Relaxed structures: P-3m1 PtSe2(0001) on P42/nmc Nb4O5(201)

6 cells of PtSe2(0001) on 1 of Nb4O5(201), with [1-100] along [010]; the film is strained by +4.3% and +2.8% in the plane and −5.3% along its normal. The learned potential PET-MAD placed the film on the substrate, for up to three pairs of terminations. DFT then relaxed up to 6 Å on each side of the interface, with the rest of the substrate held and the rest of the film rigid, and the same atoms of each slab alone.

The interface (40 Nb, 50 O, 18 Pt and 36 Se atoms), relaxed in r2SCAN+rVV10:
144
Lattice="6.6448 0 0 0 11.6755 0 0 0 40.32" pbc="T T F"
O 1.606 9.018 6.62
O 5.045 9.019 6.615
O 1.429 3.357 6.923
O 5.224 3.361 6.916
O 0.006 5.986 6.915
Nb 3.33 8.091 7.139
Nb 1.879 5.275 7.426
Nb 4.776 5.273 7.422
Nb 0.006 1.928 7.528
Nb 3.329 2.694 7.623
Nb 1.324 10.725 7.742
Nb 5.332 10.726 7.746
Nb 0.003 8.097 7.799
O 1.911 1.095 7.916
O 4.744 1.099 7.916
O 3.326 9.9 8.259
O 1.922 7.257 8.391
O 4.728 7.253 8.392
O 1.437 4.956 9.344
O 5.213 4.957 9.348
O 0.005 2.191 9.416
Nb 3.326 4.082 9.846
O 1.44 11.069 9.795
O 5.212 11.07 9.798
Nb 2.015 1.336 10.123
Nb 4.637 1.334 10.124
Nb 0.002 9.582 10.087
Nb 1.361 6.843 10.35
Nb 5.29 6.841 10.353
Nb 3.325 10.254 10.409
Nb 0.003 4.108 10.646
O 1.889 8.799 10.718
O 4.755 8.797 10.719
O 3.323 6.018 10.922
O 1.887 3.228 11.097
O 4.765 3.227 11.095
O 1.418 0.972 12.081
O 5.227 0.972 12.081
O 0 9.867 12.281
O 1.418 7.087 12.482
O 5.227 7.087 12.482
Nb 3.322 0.129 12.593
Nb 0 5.612 12.838
Nb 1.964 9.058 12.842
Nb 4.681 9.058 12.842
Nb 1.358 2.866 13.087
Nb 5.287 2.866 13.087
Nb 3.322 6.311 13.091
Nb 0 0.119 13.336
O 1.905 4.836 13.447
O 4.74 4.836 13.447
O 3.322 2.056 13.647
O 1.905 10.951 13.848
O 4.74 10.951 13.848
O 1.436 8.701 14.828
O 5.216 8.7 14.828
O 0.002 5.908 15.029
O 1.42 3.136 15.21
O 5.223 3.134 15.21
Nb 3.324 7.83 15.287
Nb 0.001 1.663 15.518
Nb 1.956 5.093 15.589
Nb 4.693 5.091 15.587
Nb 3.321 2.373 15.81
Nb 1.321 10.594 15.823
Nb 5.33 10.592 15.821
O 1.903 0.87 16.143
O 4.744 0.87 16.137
Nb 0.007 7.853 16.097
O 3.322 9.763 16.514
O 1.913 6.989 16.567
O 4.745 6.994 16.565
O 1.344 4.749 17.573
O 5.298 4.746 17.561
O 0.009 2.033 17.683
O 1.403 10.874 17.988
O 5.247 10.873 17.982
Nb 3.32 3.962 18.123
Nb 1.973 1.215 18.228
Nb 4.677 1.218 18.218
Nb 0.004 9.356 18.355
Nb 3.326 10.003 18.448
Nb 1.373 6.719 18.51
Nb 5.252 6.716 18.492
Nb 6.641 3.789 18.821
O 3.341 5.888 18.868
O 1.915 8.594 18.893
O 4.729 8.6 18.884
O 1.843 2.971 19.208
O 4.804 2.984 19.194
Se 3.342 0.198 20.247
Se 0.128 5.593 20.614
Se 0.024 9.895 21.405
Se 6.599 2.149 21.457
Se 3.346 4.122 21.595
Se 3.347 7.934 21.581
Pt 1.108 0.197 22.641
Pt 4.409 2.179 22.73
Pt 1.089 4.091 22.666
Pt 1.136 8.018 22.731
Pt 4.445 9.899 22.676
Pt 4.391 6.03 22.829
Se 5.404 0.193 23.825
Se 2.229 2.036 23.873
Se 5.607 4.194 23.945
Se 2.038 6.045 23.892
Se 5.635 7.88 23.916
Se 2.312 10.12 23.864
Se 3.298 0.173 26.244
Se 6.62 2.118 26.244
Se 3.298 4.064 26.244
Se 6.62 6.01 26.244
Se 3.298 7.956 26.244
Se 6.62 9.902 26.244
Pt 1.074 0.175 27.477
Pt 4.396 2.121 27.477
Pt 1.074 4.066 27.477
Pt 4.396 6.012 27.477
Pt 1.074 7.958 27.477
Pt 4.396 9.904 27.477
Se 5.499 0.174 28.708
Se 2.177 2.12 28.708
Se 5.499 4.066 28.708
Se 2.177 6.012 28.708
Se 5.499 7.958 28.708
Se 2.177 9.904 28.708
Se 3.262 0.168 31.328
Se 6.584 2.113 31.328
Se 3.262 4.059 31.328
Se 6.584 6.005 31.328
Se 3.262 7.951 31.328
Se 6.584 9.897 31.328
Pt 1.04 0.168 32.549
Pt 4.363 2.114 32.549
Pt 1.04 4.06 32.549
Pt 4.363 6.006 32.549
Pt 1.04 7.952 32.549
Pt 4.363 9.898 32.549
Se 5.463 0.168 33.781
Se 2.141 2.114 33.781
Se 5.463 4.06 33.781
Se 2.141 6.006 33.781
Se 5.463 7.952 33.781
Se 2.141 9.898 33.781

The strained slab of P-3m1 PtSe2(0001) alone (18 Pt and 36 Se atoms), relaxed in r2SCAN+rVV10:
54
Lattice="6.6448 0 0 0 11.6755 0 0 0 25.92" pbc="T T F"
Se 3.363 0.176 6.688
Se 0.04 2.123 6.689
Se 3.363 4.068 6.688
Se 0.04 6.014 6.688
Se 3.363 7.96 6.688
Se 0.041 9.906 6.689
Pt 1.141 0.177 7.93
Pt 4.463 2.122 7.93
Pt 1.141 4.068 7.93
Pt 4.463 6.014 7.93
Pt 1.141 7.96 7.93
Pt 4.463 9.906 7.93
Se 5.564 0.176 9.152
Se 2.241 2.123 9.153
Se 5.564 4.069 9.152
Se 2.241 6.014 9.152
Se 5.564 7.96 9.152
Se 2.241 9.906 9.152
Se 3.319 0.182 11.73
Se 6.641 2.128 11.73
Se 3.319 4.074 11.73
Se 6.641 6.02 11.73
Se 3.319 7.966 11.73
Se 6.641 9.912 11.73
Pt 1.095 0.184 12.963
Pt 4.417 2.13 12.963
Pt 1.095 4.076 12.963
Pt 4.417 6.022 12.963
Pt 1.095 7.968 12.963
Pt 4.417 9.914 12.963
Se 5.52 0.184 14.194
Se 2.197 2.13 14.194
Se 5.52 4.076 14.194
Se 2.197 6.022 14.194
Se 5.52 7.968 14.194
Se 2.197 9.913 14.194
Se 3.283 0.177 16.815
Se 6.605 2.123 16.815
Se 3.283 4.069 16.815
Se 6.605 6.015 16.815
Se 3.283 7.961 16.815
Se 6.605 9.907 16.815
Pt 1.061 0.178 18.035
Pt 4.383 2.124 18.035
Pt 1.061 4.07 18.035
Pt 4.383 6.016 18.035
Pt 1.061 7.962 18.035
Pt 4.383 9.908 18.035
Se 5.484 0.178 19.268
Se 2.161 2.123 19.268
Se 5.484 4.069 19.268
Se 2.161 6.015 19.268
Se 5.484 7.961 19.268
Se 2.161 9.907 19.268
